Relaxed surfaces of ZrV2O7 (Pa-3)

Miller indices refer to the conventional cell with roughly a = 8.9 Å. A slab's termination, or an adsorbate's site, needn't be the most stable one. Unless it was free, the lattice is the bulk crystal's, which may come from another functional.

A (100) slab (56 O, 16 V and 8 Zr atoms), relaxed in r2SCAN:
80
Lattice="8.9144 0 0 0 8.9144 0 0 0 33.6295" pbc="T T F"
O 3.572 0.791 7.64
O 0.885 5.248 7.64
V 3.475 1.276 9.133
V 0.982 5.733 9.133
O 3.955 2.957 9.248
O 0.502 7.414 9.248
O 1.855 1.041 9.728
O 2.603 5.499 9.728
O 4.571 0.266 10.168
O 8.801 4.723 10.168
Zr 0.207 0.105 10.368
Zr 4.25 4.563 10.368
O 8.226 1.988 10.478
O 5.146 6.445 10.478
O 6.223 3.877 10.692
O 7.148 8.335 10.692
V 7.841 3.555 10.998
V 5.531 8.012 10.998
O 3.632 3.981 12.168
O 0.825 8.438 12.168
O 8.143 3.694 12.69
O 5.228 8.151 12.69
O 3.926 1.656 13.701
V 3.424 3.26 13.71
O 0.531 6.114 13.701
V 1.033 7.718 13.71
O 1.804 3.36 14.11
O 2.653 7.818 14.11
Zr 8.848 4.248 14.506
Zr 4.524 8.705 14.506
O 4.372 4.183 14.861
O 0.085 8.64 14.861
O 6.323 0.565 15.179
O 7.049 5.022 15.179
O 8.346 2.433 15.406
O 5.025 6.891 15.406
V 7.909 0.832 15.713
V 5.463 5.29 15.713
O 3.593 0.5 16.284
O 0.865 4.958 16.284
O 8.05 0.5 17.346
O 5.322 4.958 17.346
V 3.452 0.832 17.916
V 1.006 5.29 17.916
O 3.889 2.433 18.223
O 0.568 6.891 18.223
O 1.866 0.565 18.451
O 2.591 5.022 18.451
O 8.829 4.183 18.769
O 4.543 8.64 18.769
Zr 4.391 4.248 19.123
Zr 0.067 8.705 19.123
O 6.262 3.36 19.52
O 7.11 7.818 19.52
O 8.384 1.656 19.928
V 7.882 3.26 19.92
O 4.988 6.114 19.928
V 5.49 7.718 19.92
O 3.686 3.694 20.94
O 0.771 8.151 20.94
O 8.089 3.981 21.461
O 5.282 8.438 21.461
V 3.384 3.555 22.631
V 1.073 8.012 22.631
O 1.766 3.877 22.937
O 2.691 8.335 22.937
O 3.769 1.988 23.152
O 0.688 6.445 23.152
Zr 4.664 0.105 23.261
Zr 8.707 4.563 23.261
O 0.114 0.266 23.462
O 4.343 4.723 23.462
O 6.312 1.041 23.901
O 7.06 5.499 23.901
O 8.413 2.957 24.382
O 4.959 7.414 24.382
V 7.932 1.276 24.496
V 5.44 5.733 24.496
O 8.029 0.791 25.99
O 5.342 5.248 25.99
